Relaxed structures: amorphous Ni45Co31B24

A learned potential made each cell by melting and quenching, and DFT then relaxed it at 0 K.

A cell of the glass, with its volume free (B24Co30Ni44), relaxed in r2SCAN:
98
Lattice="9.758 0 0 0 9.758 0 0 0 9.758" pbc="T T T"
Ni 2.814 1.606 0.114
B 0.789 1.745 0.122
B 7.956 8.756 0.167
Ni 0.5 8.017 0.398
Co 4.825 0.496 0.532
Co 7.217 3.441 0.497
Ni 8.137 6.851 0.51
Co 1.657 3.542 0.56
Co 4.477 3.526 0.637
Co 9.363 4.738 0.671
Co 7.239 0.916 0.807
Ni 5.682 5.86 0.759
Co 1.815 6 0.805
B 3.738 5.421 0.924
Ni 6.204 8.331 1.097
B 7.444 5.205 1.27
Ni 0.913 0.301 1.387
Ni 3.85 7.573 1.375
B 5.843 2.151 1.518
Ni 9.274 2.349 1.592
B 1.891 7.896 1.938
Ni 3.037 9.702 1.987
Ni 8.554 9.017 2.109
Co 3.998 2.106 2.439
Ni 3.074 4.238 2.471
Ni 0.791 4.263 2.643
Co 9.453 6.554 2.572
Co 5.835 3.867 2.718
Ni 6.957 6.509 2.701
Co 5.377 0.245 2.81
Ni 8.186 4.319 2.807
B 5.285 7.835 2.887
B 9.654 0.869 2.962
Ni 7.288 1.82 3.044
Ni 1.631 2.043 2.956
Ni 4.53 5.971 2.956
Ni 1.946 6.278 3.37
Co 0.889 8.709 3.496
Ni 3.432 8.09 3.767
B 8.802 8.021 3.942
Ni 6.855 8.508 3.922
Ni 3.213 0.645 4.233
Ni 9.274 2.514 4.157
B 6.33 5.417 4.193
Ni 8.635 0.222 4.522
Ni 5.428 2.107 4.574
Co 3.146 2.908 4.633
B 0.351 6.904 4.622
B 6.637 0.523 4.662
Co 9.694 4.859 4.668
B 1.224 3.226 4.845
B 3.443 6.094 4.753
Ni 7.31 3.808 4.934
Co 4.684 4.535 4.855
Ni 7.972 6.487 4.923
Ni 5.294 7.022 4.993
B 2.007 9.085 5.012
B 7.663 1.886 5.326
Ni 1.143 1.16 5.391
Ni 4.94 9.45 5.377
Co 2.124 7.223 5.69
B 3.991 1.456 5.921
Ni 2.066 4.792 5.855
Co 0.159 8.594 6.057
Co 7.073 8.462 6.348
B 8.36 4.802 6.396
Ni 0.031 3.252 6.52
Ni 6.37 5.393 6.463
Co 0.037 6.209 6.629
Ni 6.331 1.106 6.663
Co 4.889 3.199 6.769
Ni 3.986 5.873 6.786
Co 8.802 0.921 6.868
Co 2.596 2.697 6.941
Co 2.45 9.348 6.871
B 7.841 6.653 6.959
Ni 7.392 3.157 7.263
Ni 4.606 8.162 7.308
Co 4.155 0.77 7.871
Ni 1.213 1.286 8.007
Co 1.703 7.161 8.065
B 0.779 9.057 8.066
Co 8.826 7.895 8.171
Ni 0.842 4.693 8.291
Co 8.077 5.218 8.421
Co 6.377 6.998 8.439
B 7.64 1.505 8.476
Co 5.561 4.617 8.532
B 3.896 2.75 8.577
Ni 3.09 4.509 8.586
Ni 6.53 9.436 8.592
Ni 5.814 2.142 8.905
Co 9.178 2.833 8.942
Ni 3.901 6.645 9.009
B 0.055 6.324 9.095
Ni 9.162 0.363 9.222
B 4.805 8.41 9.326
Ni 2.778 8.952 9.343

A cell of the glass, with its volume free (B24Co32Ni46), relaxed in r2SCAN:
102
Lattice="9.902 0 0 0 9.902 0 0 0 9.902" pbc="T T T"
Co 0.582 1.356 0.084
Ni 3.341 7.822 0.283
B 7.274 2.289 0.424
Co 5.304 2.368 0.421
Ni 4.108 0.332 0.607
Ni 2.963 5.453 0.592
Co 6.905 4.421 0.922
Co 8.983 5.635 0.91
Ni 5.331 6.173 0.889
Ni 9.187 9.393 0.869
Co 6.701 0.358 0.992
B 2.468 1.606 0.953
Ni 1.841 9.467 0.992
B 4.568 4.154 1.099
Ni 7.371 7.621 1.166
Ni 1.133 3.465 1.342
B 1.13 5.601 1.503
Co 8.774 1.699 1.708
Ni 4.929 8.416 1.917
B 3.972 6.639 2.181
Ni 9.585 7.637 2.238
Co 2.073 7.277 2.252
Ni 3.588 2.641 2.361
Ni 6.567 2.65 2.451
Co 1.395 1.249 2.66
Ni 5.187 0.715 2.841
Co 8.735 3.851 2.775
B 1.085 9.065 2.777
B 7.29 0.842 2.859
Co 2.801 5.045 2.919
Co 5.173 4.558 2.999
Co 7.867 5.943 2.957
Ni 7.069 8.892 3.183
Ni 0.419 5.69 3.289
Ni 5.82 6.777 3.322
B 9.716 2.146 3.416
Ni 3.08 9.425 3.389
Ni 9.289 9.878 3.535
Ni 1.306 3.451 3.766
B 5.093 8.785 3.894
Ni 3.6 7.083 4.124
B 1.369 0.001 4.382
Co 7.933 1.924 4.38
Ni 5.276 2.435 4.52
Ni 8.733 7.556 4.505
Co 1.23 7.854 4.533
B 4.38 0.627 4.635
Ni 7.047 4.158 4.647
B 9.406 3.357 4.733
Co 2.74 1.708 4.75
Co 3.543 3.983 4.846
B 7.262 6.122 5.09
B 7.975 9.392 5.093
Co 0.326 1.448 5.254
Ni 9.17 5.258 5.302
Ni 1.83 5.593 5.261
Co 6.456 7.971 5.285
Ni 5.185 5.743 5.439
Co 6.231 0.414 5.493
Ni 4.219 8.858 5.675
B 6.789 2.546 5.985
Ni 1.217 3.454 6.114
Ni 9.563 9.166 6.253
Ni 2.018 9.658 6.299
Ni 5.266 3.601 6.6
B 3.61 5.092 6.631
Co 3.113 7.062 6.55
Ni 4.205 1.219 6.717
Co 8.123 1.183 6.676
B 2.148 1.742 6.75
Co 8.849 3.356 6.846
B 0.522 5.168 6.79
Ni 8.246 7.017 6.77
Co 0.751 7.206 6.947
Ni 7.028 5.041 7.003
B 5.412 9.281 7.16
Ni 5.69 7.257 7.269
Co 3.18 3.329 7.485
Ni 7.362 9.052 7.509
Ni 0.363 1.247 7.631
Ni 2.019 5.415 8.089
Ni 3.675 9.006 8.133
Co 6.9 2.778 8.24
B 4.75 2.463 8.351
Ni 9.367 5.428 8.397
B 2.292 7.511 8.352
Ni 1.014 3.314 8.546
Co 4.149 6.372 8.548
Ni 5.779 0.699 8.587
Ni 1.091 9.097 8.603
Ni 2.631 1.195 8.71
B 7.588 4.551 8.858
Co 8.978 7.873 8.886
Co 5.261 4.452 8.97
Co 7.085 6.452 9.006
Co 8.295 0.976 9.06
Ni 5.637 8.357 9.445
B 7.509 9.041 9.56
Co 3.155 3.239 9.818
Co 8.93 3.344 9.813
B 0.917 4.883 9.801
Ni 1.03 6.977 9.869

A cell of the glass, with its volume free (B24Co30Ni44), relaxed in r2SCAN:
98
Lattice="9.7577 0 0 0 9.7577 0 0 0 9.7577" pbc="T T T"
Ni 1.559 2.004 0.02
Ni 4.259 1.858 0.136
Ni 8.863 2.156 0.146
Co 5.82 6.008 0.331
Co 6.972 3.834 0.356
B 4.949 3.924 0.371
Co 6.568 1.432 0.642
Co 1.529 5.878 0.811
Co 8.825 7.683 0.815
B 1.644 3.858 0.927
Ni 2.89 0.088 0.987
Ni 9.377 4.338 1.061
Ni 3.439 7.513 1.059
Ni 6.236 8.8 1.342
B 1.018 0.679 1.503
B 4.941 0.68 1.521
B 7.824 5.598 1.456
Ni 3.608 4.859 1.601
Ni 8.74 0.258 1.735
Co 1.209 8.282 1.917
Co 2.795 2.511 1.967
Co 5.168 2.75 2.221
B 4.402 8.926 2.205
Co 0.426 2.464 2.292
Ni 7.778 2.611 2.259
Co 6.074 4.891 2.374
Ni 9.666 6.333 2.577
B 2.4 6.467 2.578
Co 4.963 6.816 2.61
Ni 7.353 7.103 2.742
Co 1.456 4.56 3.004
B 7.533 9.201 3.206
Ni 4.016 0.836 3.285
Ni 8.304 4.623 3.308
Ni 1.622 0.608 3.372
Co 3.131 8.156 3.507
Co 9.39 8.474 3.576
Co 6.491 1.215 3.675
Ni 8.951 1.048 3.934
Ni 5.604 8.703 3.916
Co 3.565 5.558 4.079
Co 2.554 2.803 4.229
B 7.943 2.773 4.246
Ni 6.088 3.61 4.323
Co 1.392 6.709 4.393
B 1.478 8.805 4.53
B 4.778 2.136 4.582
Ni 0.245 3.123 4.718
B 9.74 5.215 4.653
Ni 6.023 6.179 4.681
Ni 8.363 6.668 4.891
B 4.375 7.358 4.869
Ni 7.638 9.158 5.261
Ni 3.361 1.061 5.58
Ni 8.003 4.324 5.619
Co 1.803 4.77 5.687
Ni 0.979 0.671 5.779
Ni 4.084 3.688 5.809
Ni 0.201 8.078 5.925
Ni 2.894 8.452 5.94
Ni 5.776 0.776 6.03
Ni 8.362 1.947 6.04
B 5.786 4.77 6.004
Co 4.148 6.07 6.462
Ni 5.523 8.124 6.481
Ni 6.268 3.016 6.689
B 0.028 3.641 6.702
B 7.877 7.745 6.666
Co 2.072 2.781 6.881
Ni 9.486 5.677 6.853
B 4.181 9.753 7.038
Ni 6.947 5.977 7.076
Co 8.93 9.748 7.237
Ni 1.854 6.632 7.303
B 6.972 9.349 7.29
B 3.006 4.638 7.431
B 1.181 8.79 7.475
Ni 4.309 2.01 7.582
Ni 0.173 1.929 7.832
Co 2.39 0.537 7.983
Ni 8.224 3.738 7.977
Co 7.298 1.532 8.103
Co 5.157 4.529 8.129
B 5.231 6.679 8.108
Ni 9.234 7.684 8.199
Ni 3.662 8.176 8.205
Ni 0.859 4.266 8.596
Co 6.866 7.726 8.689
Ni 5.424 9.733 8.663
B 5.767 2.713 8.829
B 0.465 6.162 8.855
Co 3.514 5.978 9.024
Ni 3.086 3.698 9.193
Ni 8.222 5.745 9.225
Co 1.627 7.85 9.307
Co 7.912 9.571 9.373
Co 0.428 9.701 9.453
B 5.053 7.86 9.576

A cell of the glass, with its volume free (B24Co32Ni46), relaxed in r2SCAN:
102
Lattice="9.9038 0 0 0 9.9038 0 0 0 9.9038" pbc="T T T"
Co 1.517 9.868 0.01
B 6.018 0.164 0.119
Ni 8.552 6.641 0.137
Ni 4.592 4.965 0.249
Ni 5.941 6.951 0.325
Ni 3.496 7.542 0.281
Ni 6.938 1.867 0.491
Ni 2.314 5.551 0.632
Ni 9.363 8.949 0.635
Ni 7.055 4.777 0.776
B 0.391 5.918 0.833
B 4.906 8.878 0.845
Co 0 1.471 1.313
Ni 2.363 1.827 1.271
B 2.896 3.778 1.279
Ni 4.72 2.773 1.361
Co 0.743 3.856 1.407
Ni 7.004 8.739 1.382
Ni 1.327 7.604 1.653
B 7.325 6.71 1.799
Ni 3.158 9.494 1.851
B 5.68 5.81 1.989
Co 5.479 0.567 2.147
Co 8.317 3.11 2.181
B 3.085 6.804 2.206
Ni 8.967 5.512 2.289
Co 8.074 0.618 2.438
B 6.483 2.255 2.404
Co 4.87 7.662 2.431
Ni 3.947 4.921 2.566
B 3.677 1.38 2.661
Ni 0.528 9.558 2.799
Co 6.303 4.158 2.985
Co 8.715 7.904 2.954
Ni 1.603 5.601 3.122
Ni 2.194 3.16 3.244
B 0.157 4.114 3.326
B 0.756 7.438 3.522
Ni 9.827 2.086 3.685
Ni 6.822 6.386 3.704
Ni 6.566 8.881 3.74
Co 2.07 0.893 3.845
Co 4.704 2.697 3.799
Ni 2.645 8.138 3.831
Ni 7.141 2.003 4.288
Co 4.263 0.294 4.401
Ni 8.287 4.145 4.409
Ni 4.276 6.368 4.367
B 4.716 8.272 4.441
Co 8.688 0.08 4.625
Co 9.562 6.135 4.586
B 7.987 7.661 4.832
Co 3.202 4.315 4.991
Ni 0.716 3.853 5.237
Co 0.377 8.409 5.181
Ni 5.637 4.612 5.255
B 8.866 2.435 5.456
Co 1.876 6.194 5.508
Ni 6.437 0.188 5.662
Co 2.976 2.106 5.71
Co 0.645 1.307 5.874
Ni 6 7.667 5.866
Co 5.309 2.206 5.975
Ni 7.619 5.892 5.997
Ni 2.292 9.572 5.951
B 4.037 5.767 6.231
Ni 3.634 7.715 6.259
B 9.216 4.782 6.368
Co 7.279 3.343 6.495
Ni 8.226 8.498 6.586
Ni 4.401 0.163 6.909
Ni 8.307 1.049 6.853
B 1.627 7.793 6.894
Ni 9.811 6.609 7.09
Ni 4.274 4.047 7.191
B 6.137 5.075 7.205
Co 1.911 3.765 7.321
B 6.425 9.081 7.293
Co 9.543 3.057 7.394
Ni 0.364 9.2 7.681
Ni 2.424 1.226 7.846
Co 2.409 6.033 7.844
B 0.435 1.246 7.872
B 4.399 2.03 7.888
Ni 4.705 6.387 8.034
Co 7.064 7.013 8.034
Ni 6.233 1.06 8.183
Co 8.04 4.843 8.19
Co 2.788 8.758 8.291
B 7.697 2.489 8.381
B 9.028 7.842 8.518
Ni 5.932 3.412 8.733
Ni 5.152 8.65 8.725
Co 0.459 4.909 8.926
B 6.177 5.403 8.972
Co 7.565 9.067 8.999
Ni 8.932 1.02 9.164
Co 3.308 3.151 9.221
Co 0.987 7.327 9.204
Ni 1.056 2.514 9.291
Co 4.095 0.829 9.661
Ni 8.794 3.357 9.847
